Relaxed structures from a DFT study of SiHMe3 adsorbed on bare α-Al2O3(0001)

They can include metastable forms and reference structures, such as a clean host or a free molecule. Learned potentials proposed many of the starting structures, and made any amorphous part.

A slab (Al56C3H10O84Si), relaxed in r2SCAN+rVV10 with the first 35 atoms held:
154
Lattice="12.5758 0 0 -6.2879 10.891 0 0 0 28" pbc="T T F"
Al 0.001 0 5
Al 8.085 1.556 5
Al 3.594 3.112 5
Al -0.897 4.668 5
Al 7.187 6.224 5
Al 2.696 7.78 5
Al -1.796 9.335 5
O 11.002 0.59 5.137
O 1.299 1.069 5.137
O 3.871 1.453 5.137
O 6.511 2.146 5.137
O 9.383 2.625 5.137
O -0.621 3.009 5.137
O 2.019 3.702 5.137
O 4.892 4.181 5.137
O 7.464 4.565 5.137
O -2.472 5.258 5.137
O 0.401 5.737 5.137
O 2.972 6.121 5.137
O 5.612 6.814 5.137
O -4.091 7.293 5.137
O -1.519 7.677 5.137
O 1.121 8.369 5.137
O 3.994 8.848 5.137
O 6.565 9.233 5.137
O -3.37 9.925 5.137
O -0.498 10.404 5.137
O 2.074 10.789 5.137
Al 5.391 1.038 6.002
Al 0.899 2.594 6.002
Al 8.984 4.149 6.002
Al 4.492 5.705 6.002
Al 0.001 7.261 6.002
Al -4.49 8.817 6.002
Al 3.594 10.373 6.002
Al 2.696 0.519 6.283
Al 10.781 2.075 6.284
Al 6.289 3.631 6.284
Al 1.796 5.188 6.284
Al -2.692 6.742 6.284
Al 5.39 8.298 6.284
Al 0.899 9.852 6.283
O 4.277 0.061 7.283
O 6.793 0.562 7.283
O 9.595 0.935 7.283
O -0.214 1.616 7.282
O 2.303 2.115 7.284
O 5.102 2.489 7.284
O 7.869 3.173 7.284
O 10.386 3.673 7.282
O 0.612 4.041 7.278
O 3.379 4.729 7.282
O 5.894 5.229 7.282
O 8.694 5.601 7.282
O -1.114 6.285 7.279
O 1.403 6.784 7.279
O 4.204 7.158 7.282
O 6.97 7.841 7.283
O -3.094 8.341 7.277
O -0.287 8.716 7.279
O 2.484 9.401 7.277
O 4.997 9.897 7.282
O -4.779 10.269 7.282
Al 0.002 0 8.178
Al 8.088 1.556 8.179
Al 3.594 3.114 8.179
Al -0.892 4.67 8.175
Al 7.186 6.224 8.178
Al 2.691 7.783 8.174
Al -1.797 9.329 8.172
Al 5.391 1.035 8.575
Al 0.899 2.594 8.582
Al 8.986 4.152 8.581
Al 4.489 5.708 8.581
Al 0.001 7.26 8.604
Al -4.49 8.816 8.58
Al 3.595 10.372 8.58
O 8.377 0.103 9.483
O 11.173 0.475 9.483
O 1.115 0.976 9.48
O 3.89 1.655 9.487
O 6.677 2.027 9.488
O 9.197 2.534 9.481
O -0.607 3.212 9.481
O 2.191 3.587 9.482
O 4.705 4.091 9.479
O 7.477 4.772 9.482
O -2.301 5.145 9.48
O 0.216 5.627 9.459
O 2.983 6.328 9.479
O 5.783 6.699 9.48
O 8.3 7.203 9.483
O -1.52 7.893 9.458
O 1.307 8.265 9.458
O 3.811 8.761 9.482
O 6.58 9.438 9.482
O -3.202 9.812 9.48
O -0.681 10.316 9.484
Al 2.696 0.514 10.478
Al 10.784 2.081 10.478
Al 6.288 3.635 10.479
Al 1.783 5.201 10.479
Al -2.676 6.745 10.477
Al 5.385 8.297 10.477
Al 0.897 9.835 10.472
Al 0.002 0.002 10.761
Al 8.087 1.553 10.762
Al 3.588 3.12 10.761
Al -0.891 4.686 10.758
Al 7.191 6.225 10.76
Al 2.676 7.775 10.756
Al -1.784 9.318 10.75
O 6.966 0.44 11.627
O 9.607 1.143 11.626
O -0.399 1.524 11.625
O 2.476 2.002 11.624
O 5.111 2.704 11.621
O 7.686 3.08 11.623
O -2.011 3.567 11.621
O 0.622 4.256 11.63
O 3.187 4.643 11.625
O 6.067 5.119 11.623
O 8.712 5.812 11.626
O -1.281 6.21 11.609
O 1.551 6.679 11.609
O 4.205 7.368 11.623
O 6.783 7.746 11.625
O -2.913 8.226 11.625
O -0.27 8.897 11.613
O 2.294 9.303 11.625
O 5.173 9.782 11.625
O -4.766 10.477 11.626
O -2.192 10.846 11.625
Al 5.388 1.041 11.677
Al 0.899 2.596 11.739
Al 8.987 4.151 11.735
Al 4.49 5.709 11.736
Al -4.492 8.815 11.72
Al 3.597 10.372 11.717
Al 0 7.258 12.019
H 1.028 10.103 13.746
H 0.009 7.244 13.812
H -2.039 9.58 13.816
H -2.652 8.144 14.646
C -1.935 8.965 14.712
C 1.119 9.59 14.705
H 2.109 9.131 14.755
Si -0.209 8.316 14.898
H 1.044 10.324 15.513
H -2.189 9.572 15.586
C -0.005 7.277 16.43
H -0.75 6.481 16.474
H 0.985 6.819 16.472
H -0.124 7.898 17.322

A slab (Al56C3H10O84Si), relaxed in r2SCAN+rVV10 with the first 35 atoms held:
154
Lattice="12.5758 0 0 -6.2879 10.891 0 0 0 28" pbc="T T F"
Al 0.001 0 5
Al 8.085 1.556 5
Al 3.594 3.112 5
Al -0.897 4.668 5
Al 7.187 6.224 5
Al 2.696 7.78 5
Al -1.796 9.335 5
O 11.002 0.59 5.137
O 1.299 1.069 5.137
O 3.871 1.453 5.137
O 6.511 2.146 5.137
O 9.383 2.625 5.137
O -0.621 3.009 5.137
O 2.019 3.702 5.137
O 4.892 4.181 5.137
O 7.464 4.565 5.137
O -2.472 5.258 5.137
O 0.401 5.737 5.137
O 2.972 6.121 5.137
O 5.612 6.814 5.137
O -4.091 7.293 5.137
O -1.519 7.677 5.137
O 1.121 8.369 5.137
O 3.994 8.848 5.137
O 6.565 9.233 5.137
O -3.37 9.925 5.137
O -0.498 10.404 5.137
O 2.074 10.789 5.137
Al 5.391 1.038 6.002
Al 0.899 2.594 6.002
Al 8.984 4.149 6.002
Al 4.492 5.705 6.002
Al 0.001 7.261 6.002
Al -4.49 8.817 6.002
Al 3.594 10.373 6.002
Al 2.695 0.52 6.284
Al 10.782 2.075 6.284
Al 6.289 3.631 6.283
Al 1.796 5.185 6.284
Al -2.694 6.742 6.284
Al 5.391 8.299 6.284
Al 0.899 9.854 6.283
O 4.277 0.062 7.283
O 6.791 0.562 7.283
O 9.593 0.934 7.282
O -0.216 1.618 7.279
O 2.302 2.115 7.278
O 5.102 2.492 7.283
O 7.868 3.174 7.283
O 10.38 3.674 7.278
O 0.612 4.048 7.279
O 3.383 4.733 7.278
O 5.895 5.229 7.283
O 8.695 5.602 7.282
O -1.112 6.285 7.283
O 1.404 6.785 7.284
O 4.205 7.158 7.284
O 6.971 7.839 7.283
O -3.088 8.339 7.284
O -0.287 8.713 7.284
O 2.48 9.397 7.282
O 4.996 9.896 7.282
O -4.777 10.264 7.278
Al 0.006 0.003 8.175
Al 8.085 1.557 8.178
Al 3.588 3.115 8.172
Al -0.898 4.662 8.175
Al 7.189 6.223 8.178
Al 2.697 7.782 8.178
Al -1.796 9.335 8.179
Al 5.388 1.039 8.58
Al 0.898 2.592 8.604
Al 8.985 4.149 8.581
Al 4.493 5.705 8.575
Al 0.001 7.258 8.58
Al -4.491 8.817 8.581
Al 3.597 10.375 8.581
O 8.375 0.104 9.48
O 11.174 0.477 9.478
O 1.114 0.959 9.459
O 3.883 1.66 9.479
O 6.68 2.032 9.482
O 9.198 2.535 9.483
O -0.623 3.224 9.459
O 2.208 3.597 9.456
O 4.708 4.098 9.487
O 7.478 4.771 9.48
O -2.303 5.144 9.482
O 0.217 5.645 9.48
O 2.99 6.323 9.488
O 5.781 6.697 9.486
O 8.3 7.2 9.482
O -1.503 7.882 9.483
O 1.292 8.252 9.484
O 3.808 8.757 9.479
O 6.58 9.435 9.482
O -3.2 9.81 9.484
O -0.684 10.315 9.482
Al 2.681 0.532 10.478
Al 10.797 2.078 10.477
Al 6.287 3.63 10.477
Al 1.79 5.167 10.472
Al -2.69 6.737 10.479
Al 5.393 8.306 10.478
Al 0.899 9.856 10.478
Al 0.007 0.017 10.756
Al 8.091 1.557 10.76
Al 3.573 3.107 10.75
Al -0.886 4.652 10.757
Al 7.191 6.224 10.761
Al 2.694 7.778 10.76
Al -1.8 9.34 10.761
O 6.967 0.449 11.623
O 9.61 1.143 11.624
O -0.386 1.539 11.607
O 2.449 2.012 11.605
O 5.102 2.7 11.622
O 7.683 3.079 11.624
O -2.012 3.558 11.631
O 0.631 4.226 11.605
O 3.191 4.631 11.636
O 6.072 5.112 11.624
O 8.709 5.808 11.626
O -1.293 6.181 11.624
O 1.576 6.664 11.625
O 4.215 7.37 11.623
O 6.787 7.747 11.624
O -2.914 8.225 11.625
O -0.277 8.922 11.623
O 2.296 9.304 11.624
O 5.175 9.79 11.621
O -4.769 10.48 11.631
O -2.202 10.864 11.627
Al 5.389 1.04 11.727
Al 8.986 4.147 11.731
Al 4.495 5.707 11.679
Al -0.001 7.261 11.722
Al -4.491 8.819 11.73
Al 3.597 10.374 11.74
Al 0.894 2.588 12.012
H 0.849 2.552 13.805
H 3.871 3.086 13.818
H 1.78 5.4 13.755
H 3.465 1.585 14.656
C 3.421 2.675 14.723
C 1.401 5.06 14.721
H 0.336 5.299 14.771
Si 1.666 3.239 14.918
H 1.911 5.606 15.519
H 4.014 2.991 15.585
C 0.846 2.53 16.432
H 0.936 1.443 16.462
H -0.214 2.786 16.466
H 1.317 2.931 17.333

A slab (Al56C3H10O84Si), relaxed in r2SCAN+rVV10 with the first 35 atoms held:
154
Lattice="12.5758 0 0 -6.2879 10.891 0 0 0 28" pbc="T T F"
Al 0.001 0 5
Al 8.085 1.556 5
Al 3.594 3.112 5
Al -0.897 4.668 5
Al 7.187 6.224 5
Al 2.696 7.78 5
Al -1.796 9.335 5
O 11.002 0.59 5.137
O 1.299 1.069 5.137
O 3.871 1.453 5.137
O 6.511 2.146 5.137
O 9.383 2.625 5.137
O -0.621 3.009 5.137
O 2.019 3.702 5.137
O 4.892 4.181 5.137
O 7.464 4.565 5.137
O -2.472 5.258 5.137
O 0.401 5.737 5.137
O 2.972 6.121 5.137
O 5.612 6.814 5.137
O -4.091 7.293 5.137
O -1.519 7.677 5.137
O 1.121 8.369 5.137
O 3.994 8.848 5.137
O 6.565 9.233 5.137
O -3.37 9.925 5.137
O -0.498 10.404 5.137
O 2.074 10.789 5.137
Al 5.391 1.038 6.002
Al 0.899 2.594 6.002
Al 8.984 4.149 6.002
Al 4.492 5.705 6.002
Al 0.001 7.261 6.002
Al -4.49 8.817 6.002
Al 3.594 10.373 6.002
Al 2.695 0.521 6.284
Al 10.781 2.075 6.284
Al 6.288 3.631 6.284
Al 1.797 5.185 6.284
Al -2.694 6.741 6.284
Al 5.391 8.298 6.283
Al 0.899 9.854 6.284
O 4.277 0.06 7.284
O 6.792 0.561 7.284
O 9.593 0.934 7.283
O -0.216 1.618 7.278
O 2.302 2.115 7.279
O 5.102 2.49 7.282
O 7.868 3.174 7.284
O 10.38 3.674 7.278
O 0.611 4.047 7.279
O 3.382 4.733 7.278
O 5.895 5.229 7.282
O 8.694 5.603 7.283
O -1.113 6.285 7.282
O 1.403 6.785 7.282
O 4.205 7.159 7.283
O 6.972 7.84 7.282
O -3.088 8.339 7.283
O -0.287 8.714 7.283
O 2.481 9.398 7.282
O 4.998 9.896 7.283
O -4.777 10.264 7.277
Al 0.006 0.004 8.172
Al 8.085 1.557 8.179
Al 3.589 3.116 8.175
Al -0.898 4.663 8.175
Al 7.185 6.223 8.178
Al 2.696 7.779 8.178
Al -1.795 9.333 8.178
Al 5.388 1.039 8.58
Al 0.899 2.595 8.604
Al 8.984 4.149 8.581
Al 4.491 5.704 8.581
Al 0.002 7.258 8.582
Al -4.491 8.816 8.575
Al 3.597 10.374 8.58
O 8.378 0.104 9.483
O 11.175 0.476 9.479
O 1.114 0.958 9.456
O 3.883 1.658 9.48
O 6.68 2.03 9.483
O 9.198 2.535 9.484
O -0.624 3.225 9.458
O 2.207 3.596 9.459
O 4.709 4.091 9.482
O 7.476 4.772 9.481
O -2.305 5.144 9.482
O 0.216 5.644 9.478
O 2.986 6.327 9.483
O 5.784 6.698 9.48
O 8.3 7.205 9.486
O -1.505 7.884 9.479
O 1.293 8.255 9.48
O 3.81 8.759 9.482
O 6.585 9.433 9.486
O -3.205 9.809 9.488
O -0.685 10.315 9.484
Al 2.682 0.535 10.472
Al 10.799 2.081 10.477
Al 6.282 3.63 10.478
Al 1.792 5.17 10.477
Al -2.689 6.737 10.478
Al 5.39 8.3 10.477
Al 0.9 9.853 10.478
Al 0.007 0.021 10.749
Al 8.091 1.558 10.761
Al 3.574 3.11 10.757
Al -0.886 4.654 10.756
Al 7.185 6.221 10.761
Al 2.693 7.774 10.759
Al -1.797 9.337 10.761
O 6.968 0.448 11.623
O 9.613 1.144 11.627
O -0.379 1.543 11.604
O 2.447 2.009 11.606
O 5.102 2.698 11.623
O 7.683 3.08 11.625
O -2.013 3.558 11.631
O 0.628 4.233 11.607
O 3.19 4.633 11.631
O 6.065 5.114 11.626
O 8.706 5.809 11.624
O -1.295 6.183 11.621
O 1.575 6.666 11.624
O 4.215 7.367 11.624
O 6.781 7.745 11.624
O -2.911 8.224 11.623
O -0.276 8.919 11.624
O 2.296 9.301 11.623
O 5.177 9.792 11.62
O -4.771 10.481 11.636
O -2.203 10.863 11.626
Al 5.39 1.039 11.723
Al 8.985 4.149 11.729
Al 4.489 5.704 11.733
Al 0 7.257 11.741
Al -4.491 8.814 11.679
Al 3.596 10.373 11.727
Al 0.898 2.6 12.012
H 2.797 0.383 13.759
H 0.885 2.656 13.806
H 6.02 10.665 13.815
H 11.225 0.97 14.532
C 12.155 0.416 14.684
C 2.676 0.833 14.747
Si 0.994 1.59 14.914
H 3.454 1.59 14.873
H 2.824 0.064 15.509
H 5.755 10.678 15.571
C 0.804 2.653 16.43
H -0.165 3.154 16.444
H 1.583 3.415 16.483
H 0.875 2.036 17.329

A slab (Al56C3H10O84Si), relaxed in r2SCAN+rVV10 with the first 35 atoms held:
154
Lattice="12.5758 0 0 -6.2879 10.891 0 0 0 28" pbc="T T F"
Al 0.001 0 5
Al 8.085 1.556 5
Al 3.594 3.112 5
Al -0.897 4.668 5
Al 7.187 6.224 5
Al 2.696 7.78 5
Al -1.796 9.335 5
O 11.002 0.59 5.137
O 1.299 1.069 5.137
O 3.871 1.453 5.137
O 6.511 2.146 5.137
O 9.383 2.625 5.137
O -0.621 3.009 5.137
O 2.019 3.702 5.137
O 4.892 4.181 5.137
O 7.464 4.565 5.137
O -2.472 5.258 5.137
O 0.401 5.737 5.137
O 2.972 6.121 5.137
O 5.612 6.814 5.137
O -4.091 7.293 5.137
O -1.519 7.677 5.137
O 1.121 8.369 5.137
O 3.994 8.848 5.137
O 6.565 9.233 5.137
O -3.37 9.925 5.137
O -0.498 10.404 5.137
O 2.074 10.789 5.137
Al 5.391 1.038 6.002
Al 0.899 2.594 6.002
Al 8.984 4.149 6.002
Al 4.492 5.705 6.002
Al 0.001 7.261 6.002
Al -4.49 8.817 6.002
Al 3.594 10.373 6.002
Al 2.695 0.518 6.283
Al 10.78 2.075 6.283
Al 6.29 3.632 6.284
Al 1.797 5.186 6.284
Al -2.695 6.743 6.285
Al 5.392 8.298 6.284
Al 0.898 9.854 6.284
O 4.281 0.065 7.279
O 6.793 0.561 7.283
O 9.592 0.934 7.282
O -0.216 1.618 7.28
O 2.303 2.118 7.281
O 5.103 2.491 7.283
O 7.869 3.172 7.283
O 10.384 3.672 7.282
O 0.611 4.046 7.282
O 3.38 4.732 7.281
O 5.895 5.23 7.283
O 8.696 5.597 7.279
O -1.112 6.285 7.284
O 1.402 6.784 7.284
O 4.203 7.159 7.284
O 6.971 7.84 7.279
O -3.088 8.338 7.28
O -0.288 8.714 7.285
O 2.479 9.396 7.284
O 4.991 9.898 7.277
O -4.777 10.268 7.277
Al 8.086 1.556 8.179
Al 3.593 3.115 8.175
Al -0.899 4.665 8.178
Al 7.192 6.226 8.176
Al 2.695 7.78 8.18
Al -1.801 9.338 8.175
Al -6.285 10.887 8.168
Al 5.391 1.038 8.576
Al 0.899 2.593 8.588
Al 8.983 4.15 8.581
Al 4.496 5.708 8.581
Al -0.002 7.26 8.582
Al -4.491 8.815 8.602
Al 3.594 10.373 8.578
O 8.377 0.102 9.482
O 11.169 0.475 9.482
O 1.114 0.972 9.463
O 3.888 1.656 9.483
O 6.681 2.03 9.484
O 9.198 2.534 9.481
O -0.612 3.219 9.475
O 2.197 3.591 9.473
O 4.708 4.092 9.48
O 7.478 4.769 9.482
O -2.303 5.143 9.485
O 0.217 5.644 9.486
O 2.988 6.328 9.484
O 5.785 6.701 9.482
O 8.3 7.185 9.464
O -1.507 7.883 9.483
O 1.291 8.253 9.483
O 3.81 8.762 9.488
O 6.562 9.445 9.458
O -3.183 9.818 9.46
O -0.682 10.32 9.489
Al 2.686 0.506 10.463
Al 10.785 2.075 10.473
Al 6.291 3.636 10.479
Al 1.797 5.181 10.479
Al -2.705 6.751 10.479
Al 5.408 8.303 10.477
Al 0.896 9.852 10.48
Al -6.276 10.884 10.741
Al 8.088 1.556 10.762
Al 3.59 3.111 10.754
Al -0.897 4.666 10.761
Al 7.194 6.239 10.758
Al 2.7 7.777 10.762
Al -1.814 9.332 10.758
O 6.968 0.446 11.624
O 9.609 1.141 11.623
O -0.394 1.52 11.611
O 2.47 2.001 11.612
O 5.111 2.699 11.621
O 7.685 3.08 11.625
O -2.015 3.556 11.627
O 0.623 4.242 11.63
O 3.194 4.634 11.626
O 6.073 5.122 11.623
O 8.706 5.812 11.632
O -1.301 6.192 11.625
O 1.577 6.668 11.624
O 4.223 7.368 11.626
O 6.804 7.763 11.616
O -2.938 8.232 11.616
O -0.286 8.921 11.624
O 2.294 9.301 11.625
O 5.182 9.787 11.637
O -4.763 10.462 11.591
O -2.206 10.855 11.639
Al 5.389 1.036 11.693
Al 8.985 4.15 11.732
Al 4.495 5.706 11.731
Al 0 7.261 11.73
Al 3.597 10.37 11.711
Al 0.898 2.586 11.824
Al -4.493 8.823 11.98
H 7.073 9.194 13.793
H -3.664 9.511 13.761
H 1.99 1.503 13.914
H 0.235 1.18 14.033
C -4.552 9.225 14.346
C 1.158 1.32 14.605
H -4.375 8.261 14.821
H 1.041 2.181 15.265
Si -4.741 10.66 15.569
H 3.966 0.165 15.86
H -5.865 10.322 16.483
C -3.156 10.84 16.532
H -2.915 9.93 17.084
H 3.064 0.767 17.251

A slab (Al56C3H10O84Si), relaxed in r2SCAN+rVV10 with the first 35 atoms held:
154
Lattice="12.5758 0 0 -6.2879 10.891 0 0 0 28" pbc="T T F"
Al 0.001 0 5
Al 8.085 1.556 5
Al 3.594 3.112 5
Al -0.897 4.668 5
Al 7.187 6.224 5
Al 2.696 7.78 5
Al -1.796 9.335 5
O 11.002 0.59 5.137
O 1.299 1.069 5.137
O 3.871 1.453 5.137
O 6.511 2.146 5.137
O 9.383 2.625 5.137
O -0.621 3.009 5.137
O 2.019 3.702 5.137
O 4.892 4.181 5.137
O 7.464 4.565 5.137
O -2.472 5.258 5.137
O 0.401 5.737 5.137
O 2.972 6.121 5.137
O 5.612 6.814 5.137
O -4.091 7.293 5.137
O -1.519 7.677 5.137
O 1.121 8.369 5.137
O 3.994 8.848 5.137
O 6.565 9.233 5.137
O -3.37 9.925 5.137
O -0.498 10.404 5.137
O 2.074 10.789 5.137
Al 5.391 1.038 6.002
Al 0.899 2.594 6.002
Al 8.984 4.149 6.002
Al 4.492 5.705 6.002
Al 0.001 7.261 6.002
Al -4.49 8.817 6.002
Al 3.594 10.373 6.002
Al 2.695 0.522 6.281
Al 10.781 2.076 6.286
Al 6.289 3.63 6.286
Al 1.796 5.187 6.285
Al -2.693 6.739 6.279
Al 5.389 8.299 6.281
Al 0.901 9.856 6.283
O 4.274 0.065 7.288
O 6.792 0.563 7.28
O 9.594 0.937 7.284
O -0.211 1.618 7.281
O 2.302 2.121 7.282
O 5.096 2.486 7.294
O 7.869 3.177 7.279
O 10.38 3.677 7.272
O 0.62 4.049 7.286
O 3.372 4.734 7.286
O 5.889 5.228 7.282
O 8.693 5.602 7.28
O -1.11 6.285 7.279
O 1.408 6.789 7.283
O 4.205 7.16 7.284
O 6.97 7.834 7.281
O -3.087 8.33 7.269
O -0.281 8.709 7.274
O 2.482 9.402 7.284
O 4.998 9.896 7.28
O -4.778 10.262 7.274
Al 0.004 -0.001 8.168
Al 8.083 1.563 8.18
Al 3.584 3.12 8.175
Al -0.899 4.667 8.172
Al 7.184 6.212 8.178
Al 2.699 7.787 8.181
Al -1.784 9.322 8.155
Al 5.393 1.039 8.601
Al 0.89 2.605 8.622
Al 8.988 4.151 8.583
Al 4.486 5.711 8.584
Al 0.013 7.257 8.584
Al -4.501 8.79 8.558
Al 3.598 10.386 8.584
O -0.635 3.239 9.44
O -3.189 9.771 9.425
O 8.375 0.114 9.484
O 11.193 0.487 9.47
O 1.151 0.971 9.457
O 3.828 1.669 9.502
O 6.688 2.04 9.466
O 9.201 2.542 9.485
O 2.203 3.561 9.526
O 4.699 4.09 9.472
O 7.472 4.774 9.477
O -2.303 5.152 9.478
O 0.225 5.65 9.475
O 2.987 6.333 9.491
O 5.782 6.704 9.486
O 8.3 7.197 9.478
O -1.496 7.88 9.476
O 1.297 8.265 9.485
O 3.816 8.771 9.481
O 6.596 9.445 9.477
O -0.679 10.298 9.457
Al 2.712 0.423 10.311
Al 10.815 2.095 10.476
Al 6.282 3.626 10.465
Al 1.784 5.175 10.505
Al -2.686 6.74 10.474
Al 5.4 8.327 10.474
Al 0.9 9.874 10.481
Al -0.874 4.662 10.749
Al -1.771 9.336 10.736
Al 0.027 0.067 10.758
Al 8.084 1.565 10.764
Al 3.571 3.136 10.766
Al 7.19 6.228 10.761
Al 2.695 7.794 10.762
O 4.077 0.01 11.518
O 6.944 0.466 11.625
O 9.619 1.155 11.62
O -0.334 1.59 11.564
O 5.097 2.688 11.577
O 7.681 3.089 11.627
O -2.002 3.571 11.634
O 0.635 4.237 11.587
O 3.209 4.662 11.628
O 6.067 5.118 11.622
O 8.71 5.814 11.623
O -1.292 6.197 11.616
O 1.581 6.686 11.636
O 4.223 7.401 11.627
O 6.794 7.762 11.621
O -2.911 8.25 11.607
O -0.275 8.934 11.635
O 2.306 9.327 11.622
O 5.205 9.822 11.622
O -4.716 10.517 11.574
Al 8.992 4.152 11.744
Al 4.502 5.741 11.721
Al -4.489 8.84 11.712
Al 3.616 10.388 11.749
Al 0.003 7.268 11.756
Al 5.379 1.043 11.95
O 2.496 2.147 12.119
Al 0.674 2.718 12.415
H 4.66 1.263 13.565
Si 3.189 1.804 13.606
H -3.369 10.336 14.147
H 4.494 3.765 14.212
H 1.351 0.269 14.268
C 0.264 2.828 14.338
H 2.766 4.105 14.426
C 2.416 0.357 14.476
H -0.605 2.183 14.513
H -0.068 3.857 14.521
C 3.543 3.355 14.563
H 0.983 2.597 15.124
H 2.553 0.455 15.555
H 3.639 3.135 15.629
